MgNiPI (Pmm2)

MgNiPI was built from MgCuPI (Pmm2; itself a randomly generated crystal) by replacing Cu by Ni.

How was it computed?
r2SCAN: meta-GGA DFT (VASP), gave the structure
PBEsol: plane-wave DFT (Quantum ESPRESSO), relaxed for itself
MACE-MPA-0: machine-learned potential, relaxed for itself

Computing times, on virtual CPUs of a shared Intel Xeon server
Method | k-points | One run
r2SCAN (VASP) | 11×9×6 | not given
r2SCAN (GPAW) | 11×9×6 | 2.9 min on 8 CPUs
PBEsol (Quantum ESPRESSO) | 11×9×6 | not given
MACE-MPA-0 | n/a | under 1 s on 1 CPU
One run is the wall time to compute the 4-atom cell from scratch, at fixed geometry with those k-points, plus any analysis of its bands, orbitals and charges, which differs between methods.

The properties listed below are for a state with no moment on Ni. The formation energy's elemental references include the I2 molecule and orthorhombic P. The Fermi velocity is from interpolated bands, which at times puts it 10 to 20% too low. The density of states is a broadened average over interpolated bands, and can be 20% or more from the value at the Fermi level itself.

Where are the atoms?
The crystal is orthorhombic (Pmm2). Its primitive cell in POSCAR format:
MgNiPI
1.0
3.7567 0 0
0 -4.2748 0
0 0 -6.0452
Mg P Ni I
1 1 1 1
Direct
0.5 0.5 0.8697
0.5 0 0.6617
0 0 0.4816
0 0.5 0.2232

What does the calculation predict?
Property | r2SCAN | PBEsol | MACE-MPA-0
Formation energy (eV/atom) | −0.318 | −0.261 | −0.344
Volume per atom (Å³) | 24.27 | 23.68 | 25.10
Density of states at E_F (states/eV per atom) | 0.81 | 0.72 | n/a
Mean Fermi velocity (10⁵ m/s) | 3.3 | 3.6 | n/a

It has no band gap in r2SCAN, and the states at the Fermi level are mainly Ni d.

What is known of its stability?
At 0 K, MACE-MPA-0 finds a vibration that is very soft or unstable.